Relaxed point defects in Na2Cr2O7 (P-1)

Each is one defect in a periodic cell, named by the atoms that it adds and removes. Nearby atoms may have rearranged, and its site needn't be the most stable one. Unless it was free, the lattice is the bulk crystal's, which may come from another functional.

Cr in place of one O atom (Cr13Na12O41, charge +1, atomic moments summing to 2.7 μB), loosely relaxed in r2SCAN:
66
Lattice="-6.6245 2.9683 6.371 -6.5547 3.665 -6.6301 -7.6548 -7.0747 -0.4816" pbc="T T T"
O -11.114 -1.278 -6.193
O -6.793 1.766 -5.308
Cr -5.582 2.844 -5.228
O -13.703 -2.918 -4.898
Na -12.806 -0.798 -4.639
Na -9.074 1.428 -4.433
O -9.812 -2.673 -4.333
O -8.935 3.744 -4.171
O -9.9 -5.429 -2.892
Na -15.053 -2.864 -2.856
O -11.104 -0.353 -2.916
O -14.354 -0.63 -2.828
O -4.822 -0.263 -2.775
O -7.879 -0.175 -2.659
Na -8.068 -2.703 -2.573
O -12.267 -2.698 -2.32
Cr -14.984 0.635 -2.058
Na -4.436 2.057 -2.089
Cr -11.332 -1.504 -1.787
O -13.865 1.766 -1.765
O -11.765 3.845 -1.761
Cr -10.831 5.153 -1.618
Na -11.631 1.571 -1.507
O -6.819 2.05 -1.443
Cr -7.431 0.555 -1.287
O -9.945 -2.076 -1.197
O -9.356 4.743 -1.093
O -19.239 -0.819 -0.928
O -12.172 -0.642 -0.495
O -15.629 0.081 -0.515
O -6.32 -0.471 -0.288
Cr -4.365 -0.764 -0.175
O -8.816 0.529 -0.122
O -1.307 0.523 -0.059
O -3.966 0.928 0.287
O -10.927 2.034 0.646
Cr -16.296 1.177 0.699
O -14.025 -2.293 0.778
Na -16.359 -2.001 0.943
O -15.291 2.422 0.895
O -9.8 -4.426 0.984
Cr -12.907 -1.152 1.027
Cr -9.46 1.54 1.104
Cr -2.433 1.104 1.194
Na -9.615 -2.243 1.341
O -8.485 2.778 1.333
O -4.676 -1.632 1.376
Cr -6.411 -1.125 1.412
O -7.355 -2.442 1.478
O -13.516 0.173 1.714
Na -13.019 2.534 1.728
Na -5.915 2.439 1.944
O -10.98 5.122 1.924
O -11.752 -1.773 1.951
O -6.689 0.113 2.402
O -9.644 0.677 2.568
O -11.854 -4.756 3.158
O -9.629 -2.362 3.736
Cr -10.885 1.189 3.853
O -7.082 2.666 3.894
Cr -15.234 -3.096 4.209
O -14.078 -1.952 4.241
O -12.025 0.108 4.177
Na -11.851 -2.239 4.41
Na -7.66 0.454 4.488
O -9.746 1.277 5.228

One interstitial Na atom (Cr24Na25O84, charge +1), loosely relaxed in r2SCAN:
133
Lattice="-0.0698 -0.6967 13.001 -5.9144 9.8959 6.6057 -13.8894 -0.2942 -0.4938" pbc="T T T"
Cr -9.349 1.269 0.966
Cr -2.423 1.486 1.258
Na -12.697 2.399 1.827
O -13.426 0.083 1.857
O -6.482 0.187 1.98
Na -5.804 2.51 2.025
O -9.489 0.243 2.201
O -2.573 0.465 2.491
O -11.019 2.322 3.677
O -15.668 4.526 3.662
O -14.04 2.438 3.809
O -4.087 2.582 3.906
O -8.715 4.684 3.89
Na -7.81 0.259 4.039
O -7.17 2.528 3.976
Na -0.846 0.465 4.354
O -12.176 0.084 4.542
Cr -14.554 3.772 4.547
O -5.218 0.301 4.647
Na -11.014 4.656 4.574
Cr -7.63 3.857 4.75
O -13.335 4.806 4.803
Na -4.024 4.863 4.837
O -11.316 6.982 4.778
Cr -11.185 1.295 4.906
Cr -4.246 1.498 5.09
O -6.356 4.815 5.052
O -4.486 7.196 5.114
O -9.753 0.745 5.423
O -15.933 7.525 5.468
O -2.812 0.937 5.598
O -8.87 7.746 5.558
Na -6.658 6.848 6.009
O -15.294 3.298 6.06
O -11.911 2.257 6.205
O -18.055 9.096 6.24
O -8.377 3.392 6.268
O -11.108 9.223 6.334
O -4.97 2.397 6.43
O -10.45 4.995 7.07
O -3.56 5.105 7.341
Cr -16.015 4.25 7.36
O -13.854 0.726 7.468
Cr -8.998 4.458 7.536
O -13.098 7.713 7.601
Cr -12.644 1.774 7.713
O -15.034 5.462 7.741
O -7.955 5.691 7.72
Cr -18.805 8.646 7.75
O -6.891 0.938 7.765
Cr -11.883 8.753 7.844
Na -9.222 1.009 7.858
Na -15.424 7.771 7.942
Cr -5.657 1.963 7.975
O -6.133 7.887 7.959
Na -2.293 1.152 8.1
Na -8.519 8.065 8.102
O -13.161 3.107 8.448
Na -12.406 5.416 8.41
O -11.518 1.021 8.599
O -16.187 3.214 8.58
O -6.158 3.311 8.699
O -17.712 7.908 8.661
O -10.761 8.004 8.723
O -9.111 3.531 8.841
Na -5.387 5.532 8.791
O -4.532 1.215 8.856
O -9.116 0.839 10.249
O -10.715 5.53 10.281
O -15.44 7.587 10.329
Na -14.496 3.296 10.433
O -13.763 5.54 10.373
O -8.435 7.83 10.359
O -2.175 0.997 10.576
O -3.783 5.637 10.552
O -6.846 5.707 10.578
Na -7.46 3.382 10.715
Na -11.371 0.963 11.014
Na -10.741 7.88 11.046
Cr -7.997 0.088 11.134
O -11.821 3.248 11.071
Cr -14.255 6.865 11.145
Na -17.686 7.677 11.089
O -13.737 1.099 11.215
Na -4.459 1.119 11.261
Cr -7.364 7.062 11.28
O -13.044 7.925 11.301
O -6.781 1.122 11.39
Cr -1.021 0.315 11.467
O -4.942 3.415 11.451
Cr -10.86 4.466 11.485
O -6.139 8.074 11.582
O -16.417 3.801 11.834
Cr -3.96 4.64 11.806
O -9.421 3.916 11.991
O -8.721 -0.383 12.655
O -14.87 6.393 12.715
O -8.201 6.621 12.747
O -11.601 5.363 12.813
O -1.732 -0.187 12.978
O -4.695 5.638 13.071
O -10.464 8.122 13.398
O -10.862 1.121 13.476
O -17.046 7.884 13.475
O -3.932 1.3 13.719
Cr -15.601 7.364 13.995
Cr -9.087 7.508 13.972
O -15.428 1.728 14.134
O -13.568 3.91 14.079
O -8.428 1.79 14.312
Na -15.874 4.03 14.273
Cr -12.31 4.889 14.336
O -14.635 8.604 14.336
O -6.596 4.145 14.402
Na -8.959 4.056 14.456
Cr -5.411 5.221 14.618
O -8.149 8.674 14.582
Na -18.798 8.5 14.915
Na -12.244 8.548 14.948
O -12.762 6.22 15.124
O -9.365 6.4 15.109
O -11.22 4.051 15.183
O -15.75 6.368 15.251
O -5.963 6.572 15.321
O -4.258 4.534 15.507
Na -7.8 7.368 16.497
O -17.232 8.415 16.722
O -10.311 8.492 16.803
O -13.39 8.641 17.017
Na -14.078 6.347 17.097
O -6.36 8.888 17.334
Cr -17.42 7.407 17.959
Cr -10.439 7.535 18.086

One Na vacancy (Cr24Na23O84, charge -1), relaxed in r2SCAN:
131
Lattice="-0.0698 -0.6967 13.001 -5.9144 9.8959 6.6057 -13.8894 -0.2942 -0.4938" pbc="T T T"
Cr -9.331 1.293 0.971
Cr -2.383 1.448 1.242
O -13.382 0.1 1.834
Na -12.692 2.408 1.837
O -6.467 0.257 2.106
Na -5.801 2.517 2.068
O -9.46 0.27 2.209
O -2.512 0.431 2.483
O -11.014 2.25 3.577
O -15.748 4.469 3.673
O -14.036 2.44 3.797
O -8.697 4.68 3.811
O -4.085 2.513 3.875
Na -7.798 0.347 4.091
O -7.107 2.592 4.051
Na -0.799 0.472 4.337
Cr -14.586 3.762 4.544
O -12.157 0.097 4.588
O -5.192 0.266 4.782
Cr -7.637 3.952 4.751
O -13.421 4.833 4.772
O -11.484 7.111 4.848
Cr -11.171 1.343 4.88
Na -4.096 4.883 4.869
O -6.411 4.993 5.001
O -4.467 7.205 5.002
Cr -4.219 1.501 5.119
O -9.73 0.823 5.418
O -15.941 7.629 5.364
O -2.774 0.975 5.628
O -9.027 7.758 5.654
O -15.277 3.284 6.095
O -11.918 2.333 6.15
O -18.117 9.108 6.15
O -8.372 3.52 6.278
O -4.935 2.469 6.413
O -11.176 9.31 6.43
O -10.427 5.02 7.338
Cr -15.98 4.27 7.371
O -3.536 5.09 7.353
O -13.782 0.798 7.479
Cr -12.582 1.87 7.682
Cr -8.97 4.441 7.662
O -15.004 5.508 7.701
Cr -18.796 8.658 7.697
O -6.826 0.953 7.753
O -13.06 7.762 7.754
Na -9.168 1.075 7.857
Na -15.39 7.822 7.864
Cr -5.607 1.998 7.957
O -7.942 5.646 7.975
O -6.127 7.909 7.987
Cr -11.855 8.827 7.963
Na -2.205 1.207 8.109
Na -8.473 7.914 8.094
Na -12.453 5.474 8.341
O -13.114 3.196 8.429
O -11.424 1.155 8.548
O -16.115 3.264 8.624
Na -5.483 5.632 8.637
O -17.652 7.922 8.56
O -6.099 3.33 8.71
O -4.454 1.262 8.808
O -10.699 8.117 8.829
O -9.029 3.37 8.874
O -10.708 5.517 10.233
O -9.158 0.818 10.281
O -15.39 7.619 10.289
Na -14.38 3.276 10.437
O -13.721 5.569 10.383
O -2.202 0.976 10.535
O -3.761 5.644 10.5
O -8.429 7.749 10.529
Na -7.447 3.418 10.689
O -6.757 5.698 10.662
Na -11.399 0.958 10.962
Na -17.634 7.725 10.981
Cr -7.999 0.102 11.139
O -13.731 1.008 11.108
O -11.809 3.253 11.117
Cr -14.228 6.898 11.138
Na -4.46 1.058 11.235
Na -10.691 7.855 11.221
O -6.791 1.165 11.34
O -13.022 7.959 11.337
Cr -1.054 0.249 11.399
O -4.857 3.387 11.403
Cr -7.278 7.033 11.395
Cr -10.85 4.499 11.47
O -6.073 8.094 11.603
Cr -3.892 4.628 11.742
O -16.334 3.821 11.766
O -9.402 3.994 12
O -8.666 -0.37 12.684
O -11.609 5.47 12.731
O -14.891 6.43 12.687
O -1.728 -0.21 12.943
O -7.953 6.573 12.939
O -4.621 5.6 13.029
O -10.848 1.106 13.451
O -17.071 7.895 13.482
O -3.9 1.277 13.737
O -10.13 8.075 13.688
Cr -15.616 7.39 13.984
O -15.371 1.691 14.093
O -13.474 3.92 14.104
Cr -8.688 7.557 14.215
O -8.435 1.837 14.309
Na -15.78 3.999 14.281
O -6.508 4.074 14.347
Cr -12.237 4.953 14.294
O -14.653 8.634 14.319
Na -8.84 4.154 14.469
Cr -5.304 5.132 14.57
O -7.716 8.793 14.557
Na -19.027 8.465 14.764
O -11.061 4.175 15.038
Na -12.059 8.566 15.035
O -12.681 6.283 15.095
O -15.731 6.373 15.227
O -5.822 6.462 15.315
O -4.158 4.406 15.437
O -8.831 6.551 15.459
O -17.33 8.47 16.614
O -10.4 8.602 16.875
O -13.402 8.668 16.999
Na -13.965 6.351 17.09
Na -7.175 6.506 17.32
O -6.46 8.809 17.261
Cr -17.458 7.45 17.855
Cr -10.541 7.605 18.14

F in place of one O atom (Cr12FNa12O41, charge -1), loosely relaxed in r2SCAN:
66
Lattice="-6.6245 2.9683 6.371 -6.5547 3.665 -6.6301 -7.6548 -7.0747 -0.4816" pbc="T T T"
O -11.161 -1.245 -6.093
O -8.724 -0.535 -5.247
O -6.779 1.653 -5.192
Na -9.108 1.766 -5.067
Cr -5.564 2.714 -5.022
O -13.71 -3.016 -4.759
Na -13.092 -0.712 -4.781
O -11.361 1.864 -4.409
O -9.863 -2.762 -4.302
O -9.053 4.092 -4.134
F -11.431 -0.579 -3.003
O -9.785 -5.403 -2.934
O -14.361 -0.67 -2.759
Na -15.008 -2.949 -2.728
O -9.124 1.498 -2.653
Na -8.048 -2.856 -2.622
O -7.45 -0.562 -2.558
O -12.462 -3.08 -2.082
Cr -14.902 0.664 -2.021
Na -11.387 1.561 -1.957
Cr -11.407 -1.913 -1.758
Cr -7.948 0.781 -1.814
O -13.701 1.731 -1.791
Na -4.392 1.709 -1.774
O -11.743 3.898 -1.823
O -6.729 1.836 -1.644
Cr -4.568 -1.605 -1.485
Cr -10.795 5.157 -1.492
O -9.934 -2.319 -1.226
O -9.34 4.662 -0.97
O -19.196 -0.947 -0.699
O -12.141 -0.845 -0.514
O -15.622 0.216 -0.486
O -5.318 -0.654 -0.201
O -8.595 0.336 -0.247
O -1.63 0.493 -0.039
O -11.49 -5.144 0.243
O -10.792 1.816 0.497
Cr -10.034 -5.63 0.767
O -14.118 -2.306 0.761
Cr -16.339 1.205 0.798
Na -16.418 -2.164 1.006
Cr -12.882 -1.273 0.997
Cr -9.342 1.316 1.022
O -9.091 -4.374 1.119
O -7.19 -2.148 1.201
Na -9.512 -2.063 1.278
Cr -5.974 -1.086 1.367
O -8.39 2.57 1.355
O -13.398 0.073 1.751
Na -12.776 2.334 1.79
O -11.765 -2.022 1.903
Na -5.783 2.552 2.017
O -6.467 0.265 2.102
O -11.01 4.964 2.186
O -9.469 0.314 2.279
O -11.768 -4.579 3.402
O -11.073 2.387 3.645
O -9.487 -2.289 3.711
O -7.094 2.573 4.033
Na -7.78 0.3 4.106
Cr -15.25 -3.16 4.293
Na -11.73 -2.199 4.307
O -14.034 -2.103 4.477
O -12.131 0.106 4.529
O -9.735 0.876 5.407

F in place of one O atom (Cr12FNa12O41, atomic moments summing to 0.9 μB), relaxed in r2SCAN:
66
Lattice="-6.6245 2.9683 6.371 -6.5547 3.665 -6.6301 -7.6548 -7.0747 -0.4816" pbc="T T T"
F -11.298 -1.357 -6.154
O -8.79 -0.499 -5.21
O -6.787 1.62 -5.243
Na -9.096 1.806 -5.085
Cr -5.586 2.682 -5.022
Na -13.18 -0.765 -4.822
O -13.761 -3.075 -4.738
O -9.738 -2.948 -4.353
O -11.353 1.827 -4.421
O -9.086 4.132 -4.125
O -11.362 -0.818 -3.098
O -14.417 -0.67 -2.767
Na -15.048 -2.935 -2.717
O -9.092 1.523 -2.653
O -7.38 -0.506 -2.592
Na -8.037 -2.805 -2.535
O -12.453 -3.009 -2.055
Cr -14.932 0.695 -2.069
Na -11.378 1.611 -1.988
O -13.696 1.728 -1.854
Cr -11.489 -1.752 -1.789
Cr -7.914 0.804 -1.822
O -11.76 3.938 -1.841
Na -4.391 1.763 -1.738
O -6.721 1.877 -1.608
Cr -4.54 -1.621 -1.481
Cr -10.805 5.183 -1.488
O -10.039 -2.236 -1.257
O -9.361 4.673 -0.964
O -19.201 -0.94 -0.674
O -15.68 0.307 -0.563
O -12.211 -0.721 -0.538
O -8.562 0.308 -0.272
O -5.266 -0.642 -0.198
O -1.671 0.473 -0.029
O -11.481 -5.076 0.255
O -10.709 1.856 0.475
Cr -10.04 -5.609 0.769
O -14.11 -2.236 0.802
Cr -16.297 1.166 0.889
Na -16.443 -2.234 1.007
Cr -12.892 -1.192 1.009
Cr -9.275 1.315 0.998
O -9.049 -4.383 1.095
O -7.158 -2.161 1.129
Na -9.481 -2.054 1.242
Cr -5.947 -1.11 1.346
O -8.279 2.539 1.323
O -13.394 0.139 1.766
Na -12.616 2.391 1.825
O -11.747 -1.933 1.867
Na -5.815 2.524 2.013
O -6.459 0.221 2.09
O -11.054 4.911 2.194
O -9.44 0.329 2.257
O -11.772 -4.534 3.421
O -16.429 -2.479 3.441
O -9.471 -2.235 3.622
O -10.991 2.368 3.657
Na -7.765 0.272 4.105
O -7.09 2.566 4.054
Cr -15.269 -3.177 4.308
Na -11.712 -2.186 4.289
O -14.065 -2.109 4.498
O -12.152 0.13 4.521
O -9.738 0.801 5.424

F in place of one O atom (Cr24FNa24O83, charge +1), relaxed in r2SCAN:
132
Lattice="-0.0698 -0.6967 13.001 -5.9144 9.8959 6.6057 -13.8894 -0.2942 -0.4938" pbc="T T T"
Cr -9.385 1.331 1.075
Cr -2.445 1.462 1.236
Na -12.943 2.354 1.603
O -13.43 0.063 1.899
Na -5.805 2.534 2.028
O -6.469 0.255 2.092
O -9.517 0.381 2.373
O -2.621 0.437 2.466
F -11.048 2.482 3.569
O -15.64 4.437 3.674
O -13.955 2.375 3.82
O -4.119 2.541 3.896
O -8.777 4.637 3.924
O -7.112 2.584 4.032
Na -7.624 0.28 4.104
Na -1.024 0.426 4.245
O -11.993 0.06 4.475
Cr -14.493 3.717 4.547
Na -10.975 4.958 4.59
O -5.216 0.288 4.796
Cr -7.616 3.917 4.78
O -13.288 4.773 4.766
O -11.53 7.146 4.757
Cr -11.147 1.33 4.856
Na -4.048 4.918 4.856
O -6.409 4.972 4.985
O -4.515 7.22 5.03
Cr -4.258 1.533 5.142
O -9.71 0.877 5.339
O -15.993 7.637 5.404
O -9.079 7.758 5.603
O -2.812 1.02 5.666
O -11.887 2.16 6.128
O -15.171 3.268 6.092
O -18.165 9.117 6.197
O -8.293 3.43 6.319
O -4.995 2.5 6.425
O -11.199 9.308 6.409
O -10.497 4.88 7.063
O -3.478 5.051 7.33
Cr -15.919 4.258 7.362
O -13.794 0.78 7.63
Cr -9.042 4.395 7.599
O -14.962 5.508 7.691
O -13.094 7.772 7.729
Cr -18.833 8.634 7.738
O -6.848 0.952 7.783
Cr -12.578 1.826 7.761
O -8.1 5.649 7.941
Na -15.422 7.819 7.867
Cr -11.88 8.82 7.945
Cr -5.65 2.028 7.976
O -6.151 7.874 8.019
Na -9.116 1.044 8.121
Na -2.264 1.179 8.137
Na -8.494 7.967 8.094
O -13.058 3.203 8.416
Na -12.398 5.545 8.42
O -11.414 1.155 8.63
O -16.049 3.261 8.621
O -17.675 7.901 8.585
O -6.175 3.353 8.724
Na -5.45 5.612 8.66
O -4.485 1.322 8.831
O -10.739 8.073 8.802
O -9.17 3.387 8.851
O -10.732 5.501 10.258
O -15.404 7.631 10.288
O -9.212 0.871 10.447
O -13.757 5.56 10.407
Na -14.42 3.289 10.499
O -3.772 5.597 10.51
O -8.434 7.815 10.532
O -2.225 0.99 10.558
Na -7.464 3.451 10.741
O -6.776 5.75 10.658
Na -17.67 7.531 10.983
Na -11.438 0.927 11.111
O -13.758 1.023 11.145
O -11.844 3.247 11.148
Na -4.493 1.083 11.242
Cr -14.259 6.897 11.152
Na -10.693 7.873 11.233
Cr -8.047 0.118 11.269
Cr -1.081 0.262 11.423
O -4.91 3.374 11.43
Cr -7.293 7.08 11.402
O -13.039 7.94 11.36
O -6.829 1.163 11.461
Cr -10.877 4.486 11.5
O -6.085 8.141 11.627
O -16.376 3.777 11.797
Cr -3.925 4.598 11.766
O -9.435 3.97 12.025
O -14.955 6.446 12.694
O -8.716 -0.369 12.818
O -11.612 5.449 12.79
O -7.987 6.602 12.934
O -1.766 -0.204 12.965
O -4.642 5.595 13.042
O -17.128 7.957 13.436
O -10.911 1.127 13.557
O -3.94 1.308 13.703
O -10.166 8.085 13.707
Cr -15.694 7.418 13.973
O -15.424 1.693 14.121
O -13.509 3.928 14.101
Cr -8.727 7.556 14.229
Na -15.837 4.013 14.265
Cr -12.297 4.98 14.328
O -14.727 8.655 14.331
O -8.501 1.891 14.369
O -6.539 4.069 14.363
Na -8.875 4.203 14.486
Cr -5.332 5.123 14.584
O -7.751 8.781 14.592
Na -19.058 8.373 14.842
O -12.817 6.308 15.076
Na -12.123 8.59 15.058
O -11.15 4.251 15.195
O -15.852 6.405 15.213
O -5.856 6.449 15.331
O -4.185 4.399 15.453
O -8.887 6.53 15.462
O -17.372 8.492 16.661
O -10.417 8.66 16.869
Na -14.126 6.391 17.085
O -13.477 8.701 17.079
Na -7.191 6.534 17.308
O -6.489 8.82 17.293
Cr -17.508 7.464 17.895
Cr -10.576 7.642 18.106

F in place of one O atom (Cr12FNa12O41, charge +1), loosely relaxed in HSE06:
66
Lattice="-6.6245 2.9683 6.371 -6.5547 3.665 -6.6301 -7.6548 -7.0747 -0.4816" pbc="T T T"
O -11.053 -1.35 -6.096
O -6.791 1.683 -5.265
Na -9.118 1.747 -5.171
Na -13.248 -0.792 -5.034
Cr -5.611 2.729 -5.008
O -13.795 -3.063 -4.7
O -11.375 1.822 -4.45
O -9.731 -2.732 -4.277
O -4.461 1.991 -4.19
O -9.23 4.185 -4.206
F -11.355 -0.681 -3.076
O -9.803 -5.346 -2.918
Na -15.295 -2.936 -2.852
O -14.281 -0.721 -2.735
O -9.07 1.569 -2.701
O -7.377 -0.438 -2.616
Na -7.886 -2.781 -2.525
O -12.268 -3.06 -2.164
Cr -14.813 0.589 -1.984
Na -11.294 1.877 -2.009
Cr -7.91 0.861 -1.863
Cr -11.437 -1.808 -1.776
O -13.625 1.638 -1.773
Na -4.425 1.603 -1.767
O -11.901 4.075 -1.81
O -6.741 1.932 -1.632
Cr -4.546 -1.645 -1.499
Cr -10.892 5.257 -1.46
O -10.009 -2.255 -1.33
O -9.483 4.677 -0.966
O -19.23 -0.849 -0.642
O -12.165 -0.992 -0.504
O -15.488 0.125 -0.444
O -8.576 0.349 -0.341
O -5.236 -0.649 -0.215
O -1.723 0.538 -0.051
O -11.523 -4.994 0.177
O -10.771 1.755 0.423
Cr -10.125 -5.558 0.72
Cr -16.236 1.15 0.792
Cr -9.327 1.288 0.948
O -14.07 -2.326 1.005
Na -16.461 -2.223 1.024
O -9.136 -4.361 1.093
O -7.131 -2.18 1.055
Cr -12.861 -1.296 1.125
O -15.293 2.401 1.05
Cr -5.944 -1.129 1.306
O -8.404 2.537 1.285
Na -9.409 -2.054 1.479
O -13.327 0.085 1.746
Na -12.694 2.412 1.728
O -11.713 -1.949 1.995
O -6.481 0.169 2.052
Na -5.821 2.441 2.074
O -9.44 0.284 2.179
O -11.815 -4.486 3.462
O -11.023 2.303 3.627
O -9.41 -2.365 3.804
O -7.16 2.641 4.047
Na -7.766 0.312 4.117
Cr -15.3 -3.112 4.304
Na -11.709 -2.193 4.483
O -14.084 -2.09 4.529
O -12.166 0.118 4.558
O -9.752 0.783 5.371

F in place of one O atom (Cr12FNa12O41, atomic moments summing to 0.9 μB), relaxed in HSE06:
66
Lattice="-6.6245 2.9683 6.371 -6.5547 3.665 -6.6301 -7.6548 -7.0747 -0.4816" pbc="T T T"
O -11.13 -1.261 -6.096
O -8.727 -0.54 -5.314
O -6.751 1.659 -5.246
Na -9.091 1.777 -5.127
Cr -5.556 2.707 -5.046
O -13.717 -3.055 -4.778
Na -13.107 -0.741 -4.814
O -11.357 1.885 -4.445
O -9.833 -2.704 -4.309
O -9.071 4.124 -4.171
O -9.78 -5.393 -2.944
F -11.43 -0.565 -2.945
Na -15.071 -2.95 -2.777
O -14.373 -0.664 -2.747
O -9.093 1.531 -2.684
O -7.428 -0.493 -2.599
Na -8.005 -2.804 -2.539
O -12.42 -3.05 -2.089
Cr -14.905 0.648 -2.016
Na -11.377 1.607 -1.981
Cr -7.934 0.821 -1.854
O -13.723 1.703 -1.79
Na -4.402 1.711 -1.783
O -11.783 3.943 -1.825
Cr -11.417 -1.88 -1.715
O -6.74 1.872 -1.665
Cr -4.565 -1.617 -1.498
Cr -10.815 5.165 -1.502
O -9.956 -2.263 -1.19
O -9.382 4.651 -1.004
O -19.182 -0.933 -0.7
O -12.186 -0.843 -0.471
O -15.616 0.193 -0.487
O -8.575 0.365 -0.305
O -5.281 -0.641 -0.218
O -1.676 0.517 -0.06
O -11.468 -5.078 0.264
O -10.762 1.796 0.47
Cr -10.039 -5.601 0.758
O -14.072 -2.324 0.847
Cr -16.322 1.201 0.778
Na -16.404 -2.197 0.988
Cr -9.325 1.306 0.981
O -9.068 -4.389 1.11
O -7.14 -2.146 1.141
Cr -12.877 -1.272 1.052
Na -9.481 -2.066 1.282
Cr -5.951 -1.089 1.329
O -8.391 2.546 1.327
O -13.407 0.057 1.761
Na -12.735 2.338 1.751
O -11.754 -1.973 1.943
Na -5.799 2.515 2.025
O -6.468 0.23 2.056
O -9.446 0.299 2.209
O -11.023 4.961 2.155
O -11.784 -4.582 3.41
O -11.056 2.343 3.635
O -9.478 -2.311 3.738
O -7.113 2.612 4.05
Na -7.765 0.311 4.098
Cr -15.274 -3.139 4.292
Na -11.744 -2.189 4.369
O -14.072 -2.102 4.5
O -12.158 0.13 4.547
O -9.759 0.839 5.375

F in place of one O atom (Cr12FNa12O41, charge -1), loosely relaxed in HSE06:
66
Lattice="-6.6245 2.9683 6.371 -6.5547 3.665 -6.6301 -7.6548 -7.0747 -0.4816" pbc="T T T"
O -11.178 -1.235 -6.126
O -8.774 -0.543 -5.294
O -6.743 1.627 -5.21
Na -9.087 1.753 -5.068
Cr -5.539 2.676 -5.039
O -13.686 -3.068 -4.801
Na -13 -0.741 -4.671
O -9.888 -2.757 -4.392
O -11.339 1.927 -4.405
O -8.968 4.073 -4.127
F -11.492 -0.545 -2.936
O -14.41 -0.613 -2.775
O -9.12 1.479 -2.663
Na -14.857 -2.946 -2.631
Na -8.134 -2.828 -2.584
O -7.47 -0.552 -2.562
O -12.524 -3.092 -2.059
Cr -14.943 0.707 -2.067
Na -11.421 1.461 -1.924
Cr -7.97 0.769 -1.824
O -13.763 1.764 -1.821
O -11.703 3.874 -1.814
Cr -11.415 -1.974 -1.694
Na -4.404 1.773 -1.749
O -6.761 1.802 -1.649
Cr -4.566 -1.601 -1.47
Cr -10.764 5.118 -1.498
O -9.907 -2.315 -1.189
O -9.319 4.642 -0.996
O -19.161 -0.995 -0.701
O -15.673 0.252 -0.553
O -12.188 -0.767 -0.45
O -8.617 0.357 -0.262
O -5.314 -0.662 -0.188
O -1.622 0.499 -0.041
O -11.442 -5.173 0.324
O -10.782 1.829 0.518
O -14.112 -2.287 0.742
Cr -16.374 1.211 0.746
Cr -9.989 -5.648 0.8
Na -16.385 -2.175 0.993
Cr -12.895 -1.247 0.997
Cr -9.345 1.326 1.013
O -9.055 -4.409 1.141
Na -9.545 -2.079 1.148
O -7.145 -2.127 1.249
O -8.396 2.56 1.34
Cr -5.953 -1.067 1.381
O -13.439 0.054 1.781
Na -12.792 2.282 1.778
O -11.795 -2.011 1.896
Na -5.761 2.613 1.994
O -6.451 0.275 2.083
O -11.007 4.943 2.171
O -9.463 0.336 2.254
O -11.759 -4.625 3.412
O -16.4 -2.458 3.446
O -9.497 -2.255 3.66
O -11.087 2.377 3.675
Na -7.787 0.332 4.079
O -7.085 2.598 4.052
Cr -15.252 -3.157 4.302
Na -11.754 -2.181 4.257
O -14.057 -2.109 4.484
O -12.116 0.124 4.554
O -9.741 0.89 5.399
